Relaxed structures: Cmcm CrB(021) on R-3m Bi2Te2S(0001)

8 cells of CrB(021) on 7 of Bi2Te2S(0001), with [2-12] along [41-50]; the film is strained by +0.5% and −3.0% in the plane and +0.8% along its normal. The learned potential PET-MAD placed the film on the substrate, for up to three pairs of terminations. DFT then relaxed up to 6 Å on each side of the interface, with the rest of the substrate held and the rest of the film rigid, and the same atoms of each slab alone.

The interface (80 B, 42 Bi, 80 Cr, 21 S and 42 Te atoms), relaxed in r2SCAN+rVV10:
265
Lattice="-2.1296 11.0657 0 -8.5184 -7.3771 0 0 0 53.76" pbc="T T F"
Te -6.383 -3.685 6.703
Te -8.512 0.003 6.703
Te -4.253 0.003 6.703
Te -10.642 3.692 6.703
Te -6.383 3.692 6.703
Te -2.124 3.692 6.703
Te -4.253 7.38 6.703
Bi -8.513 -2.454 8.475
Bi -4.254 -2.454 8.475
Bi -6.384 1.235 8.475
Bi -2.124 1.235 8.475
Bi -8.513 4.924 8.475
Bi -4.254 4.924 8.475
Bi -2.124 8.612 8.475
S -8.514 -4.915 10.217
S -6.384 -1.227 10.217
S -2.125 -1.227 10.217
S -8.514 2.462 10.217
S -4.254 2.462 10.217
S -6.384 6.15 10.217
S -2.125 6.15 10.217
Bi -6.389 -3.689 11.941
Bi -8.518 0 11.941
Bi -4.259 0 11.941
Bi 0 0 11.941
Bi -6.389 3.689 11.941
Bi -2.13 3.689 11.941
Bi -4.259 7.377 11.941
Te -8.518 -2.459 13.719
Te -4.259 -2.459 13.719
Te -6.389 1.23 13.719
Te -2.13 1.23 13.719
Te -8.518 4.918 13.719
Te -4.259 4.918 13.719
Te -2.13 8.607 13.719
Te -8.518 -4.918 16.898
Te -6.389 -1.229 16.898
Te -2.13 -1.23 16.898
Te -8.518 2.459 16.898
Te -4.259 2.459 16.898
Te -6.389 6.148 16.898
Te -2.13 6.148 16.898
Bi -6.389 -3.689 18.675
Bi -8.518 0 18.675
Bi -4.259 0 18.675
Bi 0 0 18.675
Bi -6.389 3.689 18.675
Bi -2.13 3.689 18.675
Bi -4.259 7.377 18.675
S -8.518 -2.459 20.405
S -4.259 -2.459 20.405
S -6.389 1.23 20.405
S -2.13 1.23 20.405
S -8.518 4.918 20.405
S -4.259 4.918 20.405
S -2.13 8.607 20.405
Bi -8.518 -4.918 22.135
Bi -6.389 -1.229 22.135
Bi -2.13 -1.23 22.135
Bi -8.518 2.459 22.135
Bi -4.259 2.459 22.135
Bi -6.389 6.148 22.135
Bi -2.13 6.148 22.135
Te -6.389 -3.689 23.912
Te -8.518 0 23.912
Te -4.259 0 23.912
Te 0 0 23.912
Te -6.389 3.689 23.912
Te -2.13 3.689 23.912
Te -4.259 7.377 23.912
Te -8.518 -2.459 27.092
Te -4.259 -2.459 27.092
Te -6.389 1.23 27.092
Te -2.13 1.23 27.092
Te -8.518 4.918 27.092
Te -4.259 4.918 27.092
Te -2.13 8.607 27.092
Bi -8.518 -4.918 28.869
Bi -6.389 -1.229 28.869
Bi -2.13 -1.23 28.869
Bi -8.518 2.459 28.869
Bi -4.259 2.459 28.869
Bi -6.389 6.148 28.869
Bi -2.13 6.148 28.869
S -4.283 0.037 30.46
S -2.109 3.729 30.541
S -6.376 -3.59 30.609
S -8.409 -0.094 30.6
S -0.122 0.068 30.638
S -4.387 7.38 30.608
S -6.264 3.648 30.675
Bi -4.189 -2.49 32.046
Bi -2.23 1.236 32.179
Bi -1.849 8.763 32.26
Bi -7.116 1.323 32.437
Bi -4.685 4.846 32.406
Bi -8.728 -2.521 32.572
Bi -7.407 5.941 33.243
Te -1.887 -1.124 33.948
Te -6.521 -1.187 34.135
Te -8.865 -5.048 34.233
Te -4.466 2.409 34.26
Te -1.953 6.444 34.43
Te -8.426 3.211 35.286
Te -5.676 7.259 35.361
B -6.902 -0.979 36.332
B -9.585 -0.109 36.344
B -1.244 2.248 36.324
B -3.998 3.168 36.315
B -7.191 -6.067 36.463
B -4.283 -1.962 36.489
B -6.686 4.028 36.492
B -3.731 8.196 36.544
B -9.062 1.44 36.844
B -6.641 -4.539 36.896
B -3.698 -0.415 36.854
B -6.373 0.558 36.902
B -0.746 3.793 36.898
B -3.466 4.698 36.878
B -6.184 5.564 36.903
B -3.231 9.775 36.873
Cr -1.929 0.562 37.631
Cr -4.56 1.461 37.625
Cr -1.625 5.607 37.633
Cr -4.852 -3.599 37.7
Cr -7.521 -2.666 37.665
Cr -7.236 2.392 37.662
Cr -9.895 3.327 37.66
Cr -4.317 6.534 37.654
Cr -8.115 -0.177 37.841
Cr -2.509 3.053 37.801
Cr -8.391 -5.226 37.922
Cr -5.464 -1.075 37.887
Cr -5.174 3.976 37.892
Cr -2.257 8.15 37.894
Cr -2.781 -1.97 37.984
Cr -7.851 4.947 38.031
B -3.677 -0.21 38.626
B -6.336 0.696 38.638
B -8.991 1.603 38.616
B -3.39 4.835 38.623
B -3.123 9.94 38.637
B -6.613 -4.348 38.65
B -0.752 3.915 38.653
B -6.051 5.76 38.653
B -6.063 -2.791 39.205
B -8.718 -1.874 39.19
B -0.469 0.43 39.193
B -3.121 1.364 39.174
B -5.78 2.264 39.185
B -8.459 3.173 39.204
B -2.855 6.417 39.178
B -5.519 7.333 39.211
Cr -7.199 -6.107 40.026
Cr -4.27 -1.954 40.022
Cr -6.933 -1.024 40.01
Cr -9.589 -0.104 40.01
Cr -1.342 2.201 40.012
Cr -4 3.126 40.008
Cr -6.67 4.033 40.017
Cr -3.734 8.191 40.017
Cr -7.826 -3.59 40.199
Cr -2.235 -0.367 40.18
Cr -4.89 0.554 40.18
Cr -7.557 1.469 40.192
Cr -10.216 2.387 40.188
Cr -1.966 4.706 40.187
Cr -4.616 5.616 40.194
Cr -7.29 6.546 40.2
B -6.039 -2.743 40.987
B -8.697 -1.819 40.979
B -0.451 0.482 40.98
B -3.105 1.408 40.972
B -5.762 2.324 40.977
B -8.433 3.243 40.987
B -2.835 6.478 40.974
B -5.501 7.394 40.988
B -8.412 -5.305 41.556
B -2.822 -2.078 41.556
B -5.484 -1.155 41.556
B -8.146 -0.233 41.556
B -2.556 2.994 41.556
B -5.218 3.916 41.556
B -7.88 4.838 41.556
B -2.29 8.066 41.556
Cr -6.63 -4.458 42.343
Cr -3.702 -0.308 42.343
Cr -6.364 0.614 42.343
Cr -9.026 1.536 42.343
Cr -0.773 3.841 42.343
Cr -3.435 4.764 42.343
Cr -6.097 5.686 42.343
Cr -3.169 9.835 42.343
Cr -4.586 -2.872 42.545
Cr -7.248 -1.95 42.545
Cr -1.658 1.278 42.545
Cr -4.32 2.2 42.545
Cr -6.982 3.122 42.545
Cr -9.644 4.044 42.545
Cr -1.392 6.349 42.545
Cr -4.054 7.272 42.545
B -8.394 -5.252 43.324
B -2.803 -2.025 43.324
B -5.465 -1.103 43.324
B -8.127 -0.18 43.324
B -2.537 3.047 43.324
B -5.199 3.969 43.324
B -7.861 4.891 43.324
B -2.271 8.119 43.324
B -7.838 -3.646 43.881
B -2.248 -0.418 43.881
B -4.91 0.504 43.881
B -7.572 1.426 43.881
B -10.234 2.348 43.881
B -1.981 4.653 43.881
B -4.644 5.576 43.881
B -7.305 6.498 43.881
Cr -6.058 -2.811 44.688
Cr -8.72 -1.889 44.688
Cr -0.468 0.416 44.688
Cr -3.13 1.338 44.688
Cr -5.792 2.261 44.688
Cr -8.454 3.183 44.688
Cr -2.864 6.41 44.688
Cr -5.525 7.332 44.688
Cr -6.954 -5.401 44.894
Cr -4.026 -1.251 44.894
Cr -6.688 -0.329 44.894
Cr -9.35 0.593 44.894
Cr -1.097 2.898 44.894
Cr -3.759 3.82 44.894
Cr -6.421 4.743 44.894
Cr -3.493 8.892 44.894
B -7.812 -3.575 45.639
B -2.222 -0.348 45.639
B -4.884 0.575 45.639
B -7.546 1.497 45.639
B -10.208 2.419 45.639
B -1.956 4.724 45.639
B -4.618 5.646 45.639
B -7.28 6.569 45.639
B -4.622 -2.974 46.394
B -7.284 -2.052 46.394
B -1.694 1.175 46.394
B -4.356 2.098 46.394
B -7.018 3.02 46.394
B -9.68 3.942 46.394
B -1.428 6.247 46.394
B -4.09 7.169 46.394
Cr -8.399 -5.269 46.873
Cr -2.808 -2.042 46.873
Cr -5.471 -1.119 46.873
Cr -8.133 -0.197 46.873
Cr -2.542 3.03 46.873
Cr -5.204 3.952 46.873
Cr -7.866 4.874 46.873
Cr -2.276 8.102 46.873
Cr -6.437 -3.908 47.103
Cr -9.099 -2.986 47.103
Cr -0.847 -0.681 47.103
Cr -3.509 0.241 47.103
Cr -6.171 1.163 47.103
Cr -8.833 2.086 47.103
Cr -3.242 5.313 47.103
Cr -5.904 6.235 47.103

The strained slab of Cmcm CrB(021) alone (80 B and 80 Cr atoms), relaxed in r2SCAN+rVV10:
160
Lattice="-2.1296 11.0657 0 -8.5184 -7.3771 0 0 0 24" pbc="T T F"
B -4.537 3.293 6.646
B -6.165 3.856 6.646
B -7.207 -6.134 6.719
B -1.38 2.176 6.719
B -4.309 -2.001 6.759
B -6.965 -1.099 6.755
B -9.623 -0.161 6.76
B -3.762 8.164 6.763
B -6.626 -4.571 7.07
B -3.77 -0.414 7.092
B -6.42 0.482 7.102
B -9.063 1.419 7.091
B -0.869 3.763 7.07
B -3.625 4.778 7.093
B -5.963 5.588 7.093
B -3.215 9.741 7.082
Cr -4.847 -3.627 7.836
Cr -7.531 -2.719 7.835
Cr -1.969 0.541 7.817
Cr -4.606 1.441 7.842
Cr -7.257 2.359 7.841
Cr -9.885 3.283 7.817
Cr -1.685 5.605 7.836
Cr -2.721 3.09 7.875
Cr -7.717 4.819 7.875
Cr -4.315 6.565 7.905
Cr -8.399 -5.224 8.038
Cr -2.809 -1.99 8.13
Cr -5.479 -1.099 8.143
Cr -8.142 -0.178 8.136
Cr -2.274 8.152 8.132
Cr -5.197 4.019 8.41
B -6.587 -4.421 8.834
B -6.351 0.69 8.849
B -0.807 3.905 8.833
B -3.143 9.952 8.83
B -3.695 -0.214 8.853
B -8.996 1.621 8.852
B -3.404 4.87 8.883
B -6.08 5.797 8.882
B -6.069 -2.827 9.391
B -8.747 -1.899 9.391
B -0.47 0.453 9.362
B -3.145 1.375 9.373
B -5.814 2.238 9.435
B -8.445 3.21 9.373
B -2.856 6.431 9.423
B -5.545 7.363 9.422
Cr -7.196 -6.092 10.219
Cr -4.284 -1.941 10.24
Cr -6.948 -1.035 10.239
Cr -9.601 -0.099 10.24
Cr -1.363 2.215 10.219
Cr -3.743 8.216 10.244
Cr -4.012 3.133 10.253
Cr -6.677 4.056 10.253
Cr -7.838 -3.604 10.393
Cr -2.241 -0.357 10.391
Cr -4.904 0.555 10.411
Cr -7.571 1.477 10.411
Cr -10.227 2.409 10.391
Cr -1.973 4.713 10.441
Cr -7.301 6.559 10.441
Cr -4.628 5.663 10.456
B -6.053 -2.742 11.191
B -8.706 -1.823 11.191
B -0.452 0.502 11.174
B -3.115 1.407 11.186
B -5.784 2.326 11.211
B -8.448 3.254 11.186
B -2.844 6.49 11.206
B -5.516 7.416 11.206
B -8.426 -5.303 11.771
B -2.836 -2.075 11.771
B -5.498 -1.153 11.771
B -8.16 -0.231 11.771
B -2.57 2.996 11.771
B -5.232 3.918 11.771
B -7.894 4.841 11.771
B -2.304 8.068 11.771
Cr -6.644 -4.455 12.559
Cr -3.716 -0.306 12.559
Cr -6.378 0.616 12.559
Cr -9.04 1.538 12.559
Cr -0.788 3.844 12.559
Cr -3.45 4.766 12.559
Cr -6.112 5.688 12.559
Cr -3.183 9.838 12.559
Cr -4.6 -2.87 12.761
Cr -7.262 -1.948 12.761
Cr -1.672 1.28 12.761
Cr -4.334 2.202 12.761
Cr -6.996 3.124 12.761
Cr -9.658 4.046 12.761
Cr -1.406 6.352 12.761
Cr -4.068 7.274 12.761
B -8.408 -5.25 13.539
B -2.818 -2.022 13.539
B -5.48 -1.1 13.539
B -8.142 -0.178 13.539
B -2.551 3.049 13.539
B -5.213 3.972 13.539
B -7.875 4.894 13.539
B -2.285 8.121 13.539
B -7.852 -3.643 14.097
B -2.262 -0.416 14.097
B -4.924 0.506 14.097
B -7.586 1.428 14.097
B -10.248 2.35 14.097
B -1.996 4.656 14.097
B -4.658 5.578 14.097
B -7.32 6.5 14.097
Cr -6.072 -2.809 14.903
Cr -8.734 -1.887 14.903
Cr -0.482 0.419 14.903
Cr -3.144 1.341 14.903
Cr -5.806 2.263 14.903
Cr -8.468 3.185 14.903
Cr -2.878 6.413 14.903
Cr -5.54 7.335 14.903
Cr -6.968 -5.399 15.109
Cr -4.04 -1.249 15.109
Cr -6.702 -0.327 15.109
Cr -9.364 0.595 15.109
Cr -1.112 2.901 15.109
Cr -3.774 3.823 15.109
Cr -6.436 4.745 15.109
Cr -3.507 8.895 15.109
B -7.827 -3.573 15.854
B -2.236 -0.345 15.854
B -4.898 0.577 15.854
B -7.56 1.499 15.854
B -10.222 2.421 15.854
B -1.97 4.726 15.854
B -4.632 5.649 15.854
B -7.294 6.571 15.854
B -4.636 -2.972 16.609
B -7.298 -2.05 16.609
B -1.708 1.178 16.609
B -4.37 2.1 16.609
B -7.032 3.022 16.609
B -9.694 3.944 16.609
B -1.442 6.249 16.609
B -4.104 7.172 16.609
Cr -8.413 -5.267 17.088
Cr -2.823 -2.039 17.088
Cr -5.485 -1.117 17.088
Cr -8.147 -0.195 17.088
Cr -2.557 3.032 17.088
Cr -5.218 3.954 17.088
Cr -7.88 4.877 17.088
Cr -2.29 8.104 17.088
Cr -6.451 -3.906 17.319
Cr -9.113 -2.984 17.319
Cr -0.861 -0.679 17.319
Cr -3.523 0.244 17.319
Cr -6.185 1.166 17.319
Cr -8.847 2.088 17.319
Cr -3.257 5.315 17.319
Cr -5.919 6.237 17.319
